Relaxed structures: CsGaOSe

Hydrostatic pressure was applied to CsGaOSe. The atoms and the lattice relaxed at each pressure.

CsGaOSe (Pmm2), unstable to distortion according to a learned potential, relaxed in PBEsol (VASP):
{"group": "Pmm2", "cell": {"a": 3.405, "b": 4.038, "c": 7.262}, "sites": [["Cs", "1d", 0.5, 0.5, 0.5679], ["Ga", "1a", 0, 0, 0.9695], ["O", "1c", 0.5, 0, 0.8371], ["Se", "1b", 0, 0.5, 0.1554]]}

CsGaOSe (Pmm2), unstable to distortion according to a learned potential, relaxed in SCAN (GPAW):
{"group": "Pmm2", "cell": {"a": 3.449, "b": 4.014, "c": 7.342}, "sites": [["Cs", "1d", 0.5, 0.5, 0.5667], ["Ga", "1a", 0, 0, 0.9707], ["O", "1c", 0.5, 0, 0.839], ["Se", "1b", 0, 0.5, 0.1535]]}

CsGaOSe (Pmm2), unstable to distortion according to a learned potential, relaxed in LDA (CP2K):
{"group": "Pmm2", "cell": {"a": 3.377, "b": 4.017, "c": 7.208}, "sites": [["Cs", "1d", 0.5, 0.5, 0.5688], ["Ga", "1a", 0, 0, 0.9687], ["O", "1c", 0.5, 0, 0.8362], ["Se", "1b", 0, 0.5, 0.1562]]}

CsGaOSe (Pmm2), at 0.5 GPa, relaxed in PBEsol (VASP):
{"group": "Pmm2", "cell": {"a": 3.396, "b": 4.011, "c": 7.246}, "sites": [["Cs", "1d", 0.5, 0.5, 0.567], ["Ga", "1a", 0, 0, 0.9695], ["O", "1c", 0.5, 0, 0.8367], ["Se", "1b", 0, 0.5, 0.1566]]}

CsGaOSe (Pmm2), at 0.5 GPa, relaxed in LDA (CP2K):
{"group": "Pmm2", "cell": {"a": 3.369, "b": 3.99, "c": 7.195}, "sites": [["Cs", "1d", 0.5, 0.5, 0.5678], ["Ga", "1a", 0, 0, 0.9688], ["O", "1c", 0.5, 0, 0.836], ["Se", "1b", 0, 0.5, 0.1573]]}

CsGaOSe (Pmm2), at 1 GPa, relaxed in PBEsol (VASP):
{"group": "Pmm2", "cell": {"a": 3.386, "b": 3.984, "c": 7.233}, "sites": [["Cs", "1d", 0.5, 0.5, 0.5662], ["Ga", "1a", 0, 0, 0.9696], ["O", "1c", 0.5, 0, 0.8364], ["Se", "1b", 0, 0.5, 0.1578]]}

CsGaOSe (Pmm2), at 1 GPa, relaxed in LDA (CP2K):
{"group": "Pmm2", "cell": {"a": 3.362, "b": 3.965, "c": 7.182}, "sites": [["Cs", "1d", 0.5, 0.5, 0.5671], ["Ga", "1a", 0, 0, 0.9689], ["O", "1c", 0.5, 0, 0.8356], ["Se", "1b", 0, 0.5, 0.1583]]}

CsGaOSe (Pmm2), at 1.5 GPa, relaxed in PBEsol (VASP):
{"group": "Pmm2", "cell": {"a": 3.376, "b": 3.959, "c": 7.224}, "sites": [["Cs", "1d", 0.5, 0.5, 0.5654], ["Ga", "1a", 0, 0, 0.9696], ["O", "1c", 0.5, 0, 0.8361], ["Se", "1b", 0, 0.5, 0.1588]]}

CsGaOSe (Pmm2), at 1.5 GPa, relaxed in SCAN (GPAW):
{"group": "Pmm2", "cell": {"a": 3.419, "b": 3.951, "c": 7.292}, "sites": [["Cs", "1d", 0.5, 0.5, 0.5649], ["Ga", "1a", 0, 0, 0.9709], ["O", "1c", 0.5, 0, 0.8374], ["Se", "1b", 0, 0.5, 0.1567]]}

CsGaOSe (Pmm2), at 1.5 GPa, relaxed in LDA (CP2K):
{"group": "Pmm2", "cell": {"a": 3.354, "b": 3.942, "c": 7.171}, "sites": [["Cs", "1d", 0.5, 0.5, 0.5663], ["Ga", "1a", 0, 0, 0.9689], ["O", "1c", 0.5, 0, 0.8354], ["Se", "1b", 0, 0.5, 0.1593]]}
